Monoclinic AgGa3AsPSe2 from first principles

This crystal was built from AgGa3As2Se2 (P-4m2; itself a constructed crystal) by making a 1 + 1 superlattice of As and P (100) planes (on the ordered crystal's own axes), then rearranging the P and As atoms into a pattern of space group P2.

Structure relaxed by HSE06 in the program VASP. Relaxed separately: r2SCAN (VASP).

Computing times, on virtual CPUs of a shared Intel Xeon server
Method | k-points | One run
HSE06 (VASP) | 2×2×1 | 6.7 min on 16 CPUs
r2SCAN (VASP) | 4×3×2 | 5 min on 12 CPUs
OFR2 (VASP) | 4×3×2 | 2.7 min on 6 CPUs
M11 (VASP) | 2×2×1 | 5.7 min on 16 CPUs
One run is the wall time to compute the 24-atom cell from scratch, at fixed geometry with those k-points, plus any analysis of its bands, orbitals and charges, which differs between methods. Semilocal runs correct the energies, forces and stresses of HSE06 (VASP) for a coarse k-mesh, and a single run's time leaves them out.

The formation energy's elemental references include orthorhombic P. The HSE06 k-mesh is coarse, which can put its gap about 0.1 eV off.

The crystal is monoclinic, P2 (No. 3), with a = 5.583 Å, b = 11.938 Å, c = 8.834 Å, β = 108.4°. Its sites are Ga 1a (0, 0.4871, 0), 2e (0.656, 0.4933, 0.333), 1c (1/2, 0.2656, 0), 2e (0.170, 0.2610, 0.329), 1c (1/2, 0.7288, 0), 2e (0.174, 0.7236, 0.338); P 2e (0.333, 0.3765, 0.166), 1d (1/2, 0.6085, 1/2); As 1b (0, 0.3764, 1/2), 2e (0.166, 0.6088, 0.833); Se 2e (0.337, 0.8460, 0.171), 1b (0, 0.8441, 1/2), 2e (0.833, 0.1432, 0.162), 1d (1/2, 0.1415, 1/2); Ag 1a (0, 0.9906, 0), 2e (0.326, 0.9957, 0.666).

Method | Band gap (eV) | Formation energy (eV/atom) | Volume per atom (Å³)
HSE06 | 1.26 | −0.523 | 23.28
r2SCAN | 0.71 | −0.496 | 23.14

In HSE06 the gap is direct in this ordered cell. M11 typically makes a semiconductor's gap 4.2 eV too wide. The hybrid M11 in the program VASP disagrees on the band gap, giving 5.59 eV. PBEsol in the program VASP disagrees on the band gap, giving 0.21 eV.

At 0 K, the machine-learned potential PET-OMAD-S finds no imaginary vibration in a supercell of 48 atoms.